Relaxed structures from a DFT study of CH2C(CH)C(CH2)O adsorbed on Ru(10-11)

They can include metastable forms and reference structures, such as a clean host or a free molecule. Learned potentials proposed many of the starting structures, and made any amorphous part.

A slab (C5H5ORu56), relaxed in rev-vdW-DF2 with the first 28 atoms held:
67
Lattice="9.7555 0 0 -4.8777 9.4871 0 0 0 22.5" pbc="T T F"
Ru 3.493 0 6
Ru 8.371 1.355 6
Ru 3.493 2.711 6
Ru -1.385 4.066 6
Ru 3.493 5.421 6
Ru -1.385 6.777 6
Ru 3.493 8.132 6
Ru 0.866 0 6.343
Ru 5.743 1.355 6.343
Ru 0.866 2.711 6.343
Ru 5.744 4.066 6.343
Ru 0.866 5.421 6.343
Ru 5.744 6.777 6.343
Ru 0.866 8.132 6.343
Ru 7.241 0 8.058
Ru 2.363 1.355 8.058
Ru 7.241 2.711 8.058
Ru 2.363 4.066 8.058
Ru -2.515 5.421 8.058
Ru 2.363 6.777 8.058
Ru -2.515 8.132 8.058
Ru 4.614 0 8.401
Ru -0.264 1.355 8.401
Ru 4.614 2.711 8.401
Ru -0.264 4.066 8.401
Ru 4.614 5.421 8.401
Ru -0.264 6.777 8.401
Ru 4.614 8.132 8.401
Ru 6.085 1.356 10.145
Ru 1.227 5.437 10.139
Ru 1.211 8.129 10.107
Ru 1.237 0.017 10.153
Ru 1.217 2.718 10.16
Ru 6.097 4.076 10.154
Ru 6.123 6.762 10.165
Ru 3.468 1.386 10.462
Ru 8.346 2.705 10.497
Ru 3.469 4.086 10.5
Ru -1.396 5.396 10.463
Ru 3.475 6.799 10.488
Ru -1.411 8.145 10.473
Ru 3.467 9.484 10.5
Ru 4.992 2.695 12.14
Ru 0.167 4.092 12.144
Ru 0.147 6.788 12.12
Ru 5.033 8.113 12.142
Ru 0.119 9.485 12.132
Ru 0.104 1.395 12.189
Ru 4.99 5.411 12.164
Ru 7.189 1.377 12.416
Ru 2.35 2.72 12.427
Ru 7.236 4.035 12.421
Ru 2.38 0.032 12.497
Ru 2.345 5.417 12.536
Ru -2.429 6.733 12.49
Ru 2.329 8.192 12.522
C -4.061 9.217 13.845
O 3.922 5.929 13.98
C 4.05 7.273 14.205
C 5.431 7.814 14.22
H 0.252 0.538 14.37
C -3.204 6.899 14.47
C 2.878 8.005 14.596
H 6.266 5.939 14.916
H -2.359 7.374 14.988
H 2.089 7.405 15.061
H 3.052 8.976 15.071

A slab (C5H5ORu56), relaxed in rev-vdW-DF2 with the first 28 atoms held:
67
Lattice="9.7555 0 0 -4.8777 9.4871 0 0 0 22.5" pbc="T T F"
Ru 3.493 0 6
Ru 8.371 1.355 6
Ru 3.493 2.711 6
Ru -1.385 4.066 6
Ru 3.493 5.421 6
Ru -1.385 6.777 6
Ru 3.493 8.132 6
Ru 0.866 0 6.343
Ru 5.743 1.355 6.343
Ru 0.866 2.711 6.343
Ru 5.744 4.066 6.343
Ru 0.866 5.421 6.343
Ru 5.744 6.777 6.343
Ru 0.866 8.132 6.343
Ru 7.241 0 8.058
Ru 2.363 1.355 8.058
Ru 7.241 2.711 8.058
Ru 2.363 4.066 8.058
Ru -2.515 5.421 8.058
Ru 2.363 6.777 8.058
Ru -2.515 8.132 8.058
Ru 4.614 0 8.401
Ru -0.264 1.355 8.401
Ru 4.614 2.711 8.401
Ru -0.264 4.066 8.401
Ru 4.614 5.421 8.401
Ru -0.264 6.777 8.401
Ru 4.614 8.132 8.401
Ru 6.101 1.356 10.143
Ru 6.093 4.07 10.147
Ru 6.098 6.79 10.136
Ru 1.246 0.011 10.168
Ru 1.218 2.708 10.151
Ru 1.218 5.443 10.158
Ru 1.219 8.131 10.165
Ru 3.495 1.386 10.441
Ru 8.359 0 10.488
Ru 8.332 2.717 10.481
Ru 3.464 4.071 10.483
Ru -1.397 5.436 10.492
Ru 3.49 6.783 10.484
Ru -1.404 8.123 10.472
Ru 4.996 0.027 12.126
Ru 0.124 1.378 12.15
Ru 5.002 2.717 12.129
Ru 0.142 4.063 12.13
Ru 4.975 5.39 12.128
Ru 0.151 6.796 12.202
Ru 5.02 8.119 12.183
Ru 7.238 1.371 12.413
Ru 2.335 2.711 12.422
Ru 7.225 4.028 12.415
Ru 2.374 5.39 12.425
Ru 2.402 8.16 12.437
Ru -2.555 6.662 12.549
Ru 2.304 0.078 12.616
O -0.891 9.208 13.932
C -3.361 8.259 13.961
C -0.929 7.885 14.23
C 0.311 7.171 14.364
C -2.274 7.388 14.476
H 5.456 8.284 14.555
C -2.561 5.999 14.691
H 1.159 7.805 14.671
H 0.278 6.221 14.904
H -1.757 5.328 15.006
H 6.2 5.736 15.054

A slab (C5H5ORu56), relaxed in rev-vdW-DF2 with the first 28 atoms held:
67
Lattice="9.7555 0 0 -4.8777 9.4871 0 0 0 22.5" pbc="T T F"
Ru 3.493 0 6
Ru 8.371 1.355 6
Ru 3.493 2.711 6
Ru -1.385 4.066 6
Ru 3.493 5.421 6
Ru -1.385 6.777 6
Ru 3.493 8.132 6
Ru 0.866 0 6.343
Ru 5.743 1.355 6.343
Ru 0.866 2.711 6.343
Ru 5.744 4.066 6.343
Ru 0.866 5.421 6.343
Ru 5.744 6.777 6.343
Ru 0.866 8.132 6.343
Ru 7.241 0 8.058
Ru 2.363 1.355 8.058
Ru 7.241 2.711 8.058
Ru 2.363 4.066 8.058
Ru -2.515 5.421 8.058
Ru 2.363 6.777 8.058
Ru -2.515 8.132 8.058
Ru 4.614 0 8.401
Ru -0.264 1.355 8.401
Ru 4.614 2.711 8.401
Ru -0.264 4.066 8.401
Ru 4.614 5.421 8.401
Ru -0.264 6.777 8.401
Ru 4.614 8.132 8.401
Ru 6.115 1.361 10.146
Ru 1.233 2.723 10.106
Ru 1.218 5.418 10.131
Ru 1.206 8.133 10.146
Ru 1.212 0.013 10.153
Ru 6.115 4.068 10.164
Ru 6.091 6.78 10.156
Ru 8.336 0.005 10.489
Ru 3.47 1.379 10.492
Ru -1.371 2.695 10.451
Ru 3.478 4.07 10.51
Ru -1.424 5.432 10.469
Ru 3.47 6.769 10.485
Ru -1.412 8.133 10.497
Ru 0.167 1.384 12.126
Ru 0.169 4.052 12.119
Ru 0.129 6.777 12.14
Ru 4.997 8.182 12.134
Ru 0.125 9.468 12.134
Ru 5.033 2.683 12.165
Ru 5.009 5.453 12.251
Ru 7.268 1.337 12.439
Ru -2.509 6.834 12.439
Ru 2.33 8.144 12.411
Ru -2.544 9.476 12.421
Ru 7.325 4.105 12.47
Ru 2.304 5.475 12.472
Ru 2.365 2.69 12.59
C 6.256 4.967 13.959
C 4.879 4.531 14.22
C 5.406 2.016 14.27
C 4.461 3.112 14.256
C 3.85 5.554 14.265
O 3.158 2.857 14.427
H 4.979 1.066 14.608
H 2.843 5.208 14.601
H 6.667 5.748 14.636
H 6.411 2.234 14.664
H 4.129 6.525 14.68

A slab (C5H5ORu56), relaxed in rev-vdW-DF2 with the first 28 atoms held:
67
Lattice="9.7555 0 0 -4.8777 9.4871 0 0 0 22.5" pbc="T T F"
Ru 3.493 0 6
Ru 8.371 1.355 6
Ru 3.493 2.711 6
Ru -1.385 4.066 6
Ru 3.493 5.421 6
Ru -1.385 6.777 6
Ru 3.493 8.132 6
Ru 0.866 0 6.343
Ru 5.743 1.355 6.343
Ru 0.866 2.711 6.343
Ru 5.744 4.066 6.343
Ru 0.866 5.421 6.343
Ru 5.744 6.777 6.343
Ru 0.866 8.132 6.343
Ru 7.241 0 8.058
Ru 2.363 1.355 8.058
Ru 7.241 2.711 8.058
Ru 2.363 4.066 8.058
Ru -2.515 5.421 8.058
Ru 2.363 6.777 8.058
Ru -2.515 8.132 8.058
Ru 4.614 0 8.401
Ru -0.264 1.355 8.401
Ru 4.614 2.711 8.401
Ru -0.264 4.066 8.401
Ru 4.614 5.421 8.401
Ru -0.264 6.777 8.401
Ru 4.614 8.132 8.401
Ru 1.232 2.728 10.144
Ru 1.217 5.417 10.126
Ru 1.21 8.132 10.142
Ru 1.211 0.015 10.153
Ru 6.098 1.366 10.162
Ru 6.114 4.081 10.169
Ru 6.101 6.785 10.154
Ru 8.348 0.01 10.483
Ru 3.471 1.372 10.489
Ru 8.341 2.718 10.478
Ru 3.518 4.062 10.499
Ru -1.422 5.43 10.477
Ru 3.477 6.764 10.491
Ru -1.414 8.138 10.488
Ru 0.15 1.387 12.134
Ru 0.126 4.067 12.113
Ru 0.138 6.763 12.128
Ru 4.999 8.168 12.135
Ru 0.116 9.456 12.131
Ru 5.035 2.655 12.195
Ru 4.995 5.495 12.21
Ru 2.326 0.014 12.42
Ru 7.278 1.276 12.435
Ru -2.502 6.848 12.432
Ru 2.328 8.124 12.406
Ru 2.363 2.686 12.517
Ru 7.325 4.066 12.485
Ru 2.312 5.483 12.481
C 3.026 4.118 13.884
C 4.448 4.454 14.156
C 5.224 2.027 14.339
C 5.499 3.43 14.292
O 6.764 3.852 14.404
C 4.865 5.815 14.38
H 4.092 6.542 14.637
H 6.077 1.416 14.671
H 4.258 1.67 14.698
H 2.343 4.111 14.759
H 5.832 5.963 14.869

A slab (C5H5ORu56), relaxed in rev-vdW-DF2 with the first 28 atoms held:
67
Lattice="9.7555 0 0 -4.8777 9.4871 0 0 0 22.5" pbc="T T F"
Ru 3.493 0 6
Ru 8.371 1.355 6
Ru 3.493 2.711 6
Ru -1.385 4.066 6
Ru 3.493 5.421 6
Ru -1.385 6.777 6
Ru 3.493 8.132 6
Ru 0.866 0 6.343
Ru 5.743 1.355 6.343
Ru 0.866 2.711 6.343
Ru 5.744 4.066 6.343
Ru 0.866 5.421 6.343
Ru 5.744 6.777 6.343
Ru 0.866 8.132 6.343
Ru 7.241 0 8.058
Ru 2.363 1.355 8.058
Ru 7.241 2.711 8.058
Ru 2.363 4.066 8.058
Ru -2.515 5.421 8.058
Ru 2.363 6.777 8.058
Ru -2.515 8.132 8.058
Ru 4.614 0 8.401
Ru -0.264 1.355 8.401
Ru 4.614 2.711 8.401
Ru -0.264 4.066 8.401
Ru 4.614 5.421 8.401
Ru -0.264 6.777 8.401
Ru 4.614 8.132 8.401
Ru 6.09 4.075 10.11
Ru 6.105 6.777 10.131
Ru 1.236 8.14 10.148
Ru 6.089 1.367 10.152
Ru 1.223 2.713 10.152
Ru 1.247 5.435 10.153
Ru -3.664 9.484 10.151
Ru 8.341 0.003 10.496
Ru 3.469 1.357 10.491
Ru 8.34 2.723 10.489
Ru 3.489 4.064 10.478
Ru -1.406 5.413 10.505
Ru 3.493 6.794 10.462
Ru -1.398 8.102 10.51
Ru 4.998 0.026 12.138
Ru 0.128 1.337 12.145
Ru 5.037 2.732 12.139
Ru 0.17 4.066 12.127
Ru 5.036 5.417 12.116
Ru 5.029 8.12 12.141
Ru 0.167 6.828 12.187
Ru 2.332 0.015 12.418
Ru 7.222 1.35 12.42
Ru 2.38 2.657 12.425
Ru 2.388 8.184 12.442
Ru 7.261 4.016 12.545
Ru 2.42 5.356 12.482
Ru -2.515 6.814 12.532
C 1.037 4.666 13.901
C 0.051 5.748 14.144
C 0.519 7.115 14.303
C -1.401 5.495 14.411
O -2.182 6.555 14.529
C -1.934 4.182 14.646
H 1.563 7.213 14.642
H 1.303 3.976 14.719
H -0.173 7.838 14.742
H -1.223 3.4 14.927
H 6.869 4.168 15.185
